Relaxed surfaces of Bi3GaO6 (Cmc21)

Miller indices refer to the conventional cell with roughly a = 9.6 Å, b = 12.2 Å, c = 5.4 Å. A slab's termination, or an adsorbate's site, needn't be the most stable one. Unless it was free, the lattice is the bulk crystal's, which may come from another functional.

A (110) slab (6 Bi, 2 Ga and 12 O atoms), relaxed in RPBE with the first 10 atoms held:
20
Lattice="5.6141 0 0 0 7.9009 0 0 0 21.1082" pbc="T T F"
Bi 0.201 3.066 9.136
O 4.184 0.591 9.248
O 1.377 1.116 9.654
O 1.84 4.426 9.875
Bi 0.112 7.039 9.887
Bi 2.919 0.862 11.221
O 4.647 3.475 11.234
O 4.184 6.785 11.454
O 1.377 7.31 11.861
Bi 3.008 4.835 11.972
O 2.004 3.161 7.558
Bi 2.661 0.717 7.711
O 2.022 6.593 7.899
Ga 2.767 4.807 8.246
O 4.596 4.994 8.531
O 1.788 2.907 12.577
Ga 5.574 3.094 12.862
O 4.829 1.308 13.21
Bi 5.468 7.184 13.397
O 4.811 4.74 13.551

A (110) slab with H added as an adsorbate (6 Bi, 2 Ga, 1 H and 12 O atoms), relaxed in RPBE with the first 10 atoms held:
21
Lattice="5.6141 0 0 0 7.9009 0 0 0 21.1082" pbc="T T F"
O 2.004 3.161 6.308
Bi 2.661 0.717 6.461
O 2.022 6.593 6.649
Ga 2.767 4.807 6.996
O 4.596 4.994 7.281
Bi 0.201 3.066 7.886
O 4.184 0.591 7.998
O 1.377 1.116 8.404
O 1.84 4.426 8.625
Bi 0.112 7.039 8.637
O 4.429 3.221 10.121
Bi 2.892 0.956 10.199
O 4.341 6.675 10.534
Bi 2.792 4.631 10.611
O 1.437 7.228 10.841
O 1.669 2.732 11.24
Ga 5.471 2.776 11.666
O 4.701 1.188 12.269
Bi 5.485 7.107 12.306
O 5.028 4.23 12.818
H 4.773 3.898 13.695

A (110) slab with H added as an adsorbate (6 Bi, 2 Ga, 1 H and 12 O atoms, net moment 0.6 μB), relaxed in RPBE with the first 10 atoms held:
21
Lattice="5.6141 0 0 0 7.9009 0 0 0 21.1082" pbc="T T F"
O 2.004 3.161 6.308
Bi 2.661 0.717 6.461
O 2.022 6.593 6.649
Ga 2.767 4.807 6.996
O 4.596 4.994 7.281
Bi 0.201 3.066 7.886
O 4.184 0.591 7.998
O 1.377 1.116 8.404
O 1.84 4.426 8.625
Bi 0.112 7.039 8.637
O 4.478 3.263 10.088
Bi 2.842 0.905 10.232
O 4.289 6.632 10.446
Bi 2.827 4.62 10.607
O 1.319 7.253 10.747
O 1.682 2.693 11.226
Ga 5.484 2.751 11.636
O 4.669 1.187 12.22
Bi 5.375 7.074 12.343
O 5.038 4.215 12.766
H 4.781 3.907 13.65

A (110) slab (6 Bi, 2 Ga and 12 O atoms), relaxed in RPBE with the first 10 atoms held:
20
Lattice="5.6141 0 0 0 7.9009 0 0 0 21.1082" pbc="T T F"
O 2.004 3.161 6.308
Bi 2.661 0.717 6.461
O 2.022 6.593 6.649
Ga 2.767 4.807 6.996
O 4.596 4.994 7.281
Bi 0.201 3.066 7.886
O 4.184 0.591 7.998
O 1.377 1.116 8.404
O 1.84 4.426 8.625
Bi 0.112 7.039 8.637
O 4.385 3.107 9.989
Bi 2.913 1.027 10.36
O 4.282 6.82 10.451
Bi 2.937 4.611 10.74
O 1.43 7.236 10.975
O 1.672 2.78 11.385
Ga 5.434 2.919 11.663
O 4.648 1.245 12.105
O 4.771 4.562 12.279
Bi 5.4 7.032 12.27
